Relaxed structures from a DFT study of the fcc Rh(111) / 12.4 C atoms per nm² / fcc Rh(111) junction

They can include metastable forms and reference structures, such as a clean host or a free molecule. Learned potentials proposed many of the starting structures, and made any amorphous part.

One of the parted halves (C2Rh36), relaxed in r2SCAN with the first 18 atoms held:
38
Lattice="8.0623 0 0 -4.0312 6.9822 0 0 0 34" pbc="T T F"
Rh -0.001 0 24.74
Rh 2.687 0 24.74
Rh 5.374 0 24.74
Rh -1.344 2.327 24.74
Rh 1.343 2.327 24.74
Rh 4.03 2.327 24.74
Rh -2.688 4.655 24.74
Rh -0.001 4.655 24.74
Rh 2.687 4.655 24.74
Rh 1.343 0.776 26.934
Rh 4.03 0.776 26.934
Rh 6.718 0.776 26.934
Rh -0.001 3.103 26.934
Rh 2.687 3.103 26.934
Rh 5.374 3.103 26.934
Rh -1.344 5.43 26.934
Rh 1.343 5.43 26.934
Rh 4.03 5.43 26.934
C 5.374 1.554 19.39
C -2.688 6.209 19.372
Rh 1.343 0.849 20.33
Rh -1.283 5.397 20.333
Rh 3.968 5.397 20.332
Rh 3.99 0.754 20.363
Rh 6.757 0.754 20.363
Rh 0.038 3.127 20.413
Rh 2.647 3.127 20.413
Rh 5.374 3.152 20.36
Rh 1.343 5.388 20.412
Rh -0.007 1.544 22.579
Rh 2.693 1.544 22.579
Rh 5.374 1.551 22.615
Rh -1.352 3.874 22.579
Rh 1.343 3.878 22.6
Rh 4.038 3.874 22.579
Rh -2.688 6.206 22.606
Rh -0.002 6.215 22.579
Rh 2.687 6.214 22.579

One of the parted halves (C3Rh45), relaxed in r2SCAN with the first 18 atoms held:
48
Lattice="8.0623 0 0 -4.0312 6.9822 0 0 0 34" pbc="T T F"
Rh 0 1.552 6.5
Rh 2.687 1.552 6.5
Rh 5.375 1.552 6.5
Rh -1.344 3.879 6.5
Rh 1.344 3.879 6.5
Rh 4.031 3.879 6.5
Rh -2.687 6.206 6.5
Rh 0 6.206 6.5
Rh 2.687 6.206 6.5
Rh 1.344 0.776 8.694
Rh 4.031 0.776 8.694
Rh 6.719 0.776 8.694
Rh 0 3.103 8.694
Rh 2.687 3.103 8.694
Rh 5.375 3.103 8.694
Rh -1.344 5.431 8.694
Rh 1.344 5.431 8.694
Rh 4.031 5.431 8.694
Rh 5.375 0.002 10.863
Rh 1.344 2.329 10.863
Rh 4.035 2.324 10.865
Rh 6.716 2.324 10.865
Rh -2.687 4.657 10.863
Rh 0.004 4.652 10.865
Rh 2.685 4.652 10.864
Rh -4.028 6.979 10.865
Rh -1.346 6.979 10.865
Rh 5.376 1.551 13.037
Rh 1.345 3.879 13.037
Rh -2.687 6.206 13.038
Rh 0.001 1.55 13.069
Rh 2.688 1.55 13.069
Rh -1.343 3.878 13.069
Rh 4.032 3.878 13.069
Rh 0.001 6.205 13.069
Rh 2.688 6.205 13.069
Rh 1.345 0.812 15.294
Rh 4.001 0.756 15.291
Rh 6.751 0.756 15.292
Rh -0.03 3.084 15.291
Rh 2.719 3.084 15.291
Rh 5.376 3.139 15.294
Rh -1.312 5.411 15.292
Rh 4.001 5.411 15.291
Rh 1.345 5.466 15.294
C 5.376 1.551 16.298
C 1.345 3.878 16.298
C -2.686 6.206 16.298

One of the parted halves (C4Rh45), relaxed in r2SCAN with the first 18 atoms held:
49
Lattice="8.0623 0 0 -4.0312 6.9822 0 0 0 34" pbc="T T F"
Rh -0.001 0 24.74
Rh 2.687 0 24.74
Rh 5.374 0 24.74
Rh -1.344 2.327 24.74
Rh 1.343 2.327 24.74
Rh 4.03 2.327 24.74
Rh -2.688 4.655 24.74
Rh -0.001 4.655 24.74
Rh 2.687 4.655 24.74
Rh 1.343 0.776 26.934
Rh 4.03 0.776 26.934
Rh 6.718 0.776 26.934
Rh -0.001 3.103 26.934
Rh 2.687 3.103 26.934
Rh 5.374 3.103 26.934
Rh -1.344 5.43 26.934
Rh 1.343 5.43 26.934
Rh 4.03 5.43 26.934
C 2.793 3.04 16.859
C -1.508 5.526 17.04
C 6.698 0.788 17.114
Rh 1.323 2.34 17.896
Rh 2.666 4.666 17.889
Rh 4.033 2.327 18.033
Rh -0.097 4.71 18.04
Rh 5.305 0.007 18.102
Rh 8.055 0.004 18.144
Rh 2.646 0.076 18.1
Rh 6.676 2.385 18.097
Rh 5.289 4.654 18.102
C 1.464 3.815 19.245
Rh 4.03 0.75 20.337
Rh 5.396 3.118 20.336
Rh 1.343 0.755 20.358
Rh 6.719 0.777 20.38
Rh 2.791 3.043 20.434
Rh -0.036 3.074 20.363
Rh -1.376 5.449 20.395
Rh 4.049 5.44 20.357
Rh 1.352 5.478 20.363
Rh 2.682 1.542 22.593
Rh 0 1.554 22.566
Rh 5.376 1.55 22.562
Rh -1.339 3.888 22.572
Rh 1.349 3.875 22.6
Rh 4.035 3.888 22.59
Rh -2.689 6.206 22.573
Rh -0.007 6.197 22.571
Rh 2.684 6.203 22.567
